Computed properties of HgZnGaBi2 (P2/m)

This crystal was built from AgZnGaAs2 (P2/m; itself a randomly generated crystal) by replacing Ag by Hg, then replacing As by Bi.

We optimised the atoms and lattice with plane-wave PBE in VASP, keeping the symmetry.

Computing times, on virtual CPUs of a shared server
Method | k-points | One run
PBE (VASP) | 7×10×7 | 2.2 min on 2 CPUs
revTPSS (VASP) | 7×10×7 | 4.5 min on 6 CPUs
One run is the wall time to compute the 5-atom cell from scratch, at fixed geometry with those k-points, plus any analysis of its bands, orbitals and charges, which differs between methods.

The cell's proportions changed by 66% as it relaxed. A machine-learned potential finds that this structure, once disturbed, distorts and gains at least 59 meV per atom. The density of states is a broadened average over interpolated bands, and can be 20% or more from the value at the Fermi level itself.

Monoclinic, P2/m (No. 10), with a = 4.487 Å, b = 4.307 Å, c = 7.801 Å, β = 106.0°
Zn 1d (1/2, 0, 0)
Ga 1c (0, 0, 1/2)
Bi 2n (0.129, 1/2, 0.830)
Hg 1h (1/2, 1/2, 1/2)

In PBE it is unstable against its elements.

Property | PBE
Formation energy (eV/atom) | 0.156
Volume per atom (Å³) | 28.99
Density of states at E_F (states/eV per atom) | 0.44

It has no band gap in PBE. The machine-learned potential PET-OMAD-S has no result, as it relaxes the crystal to another structure.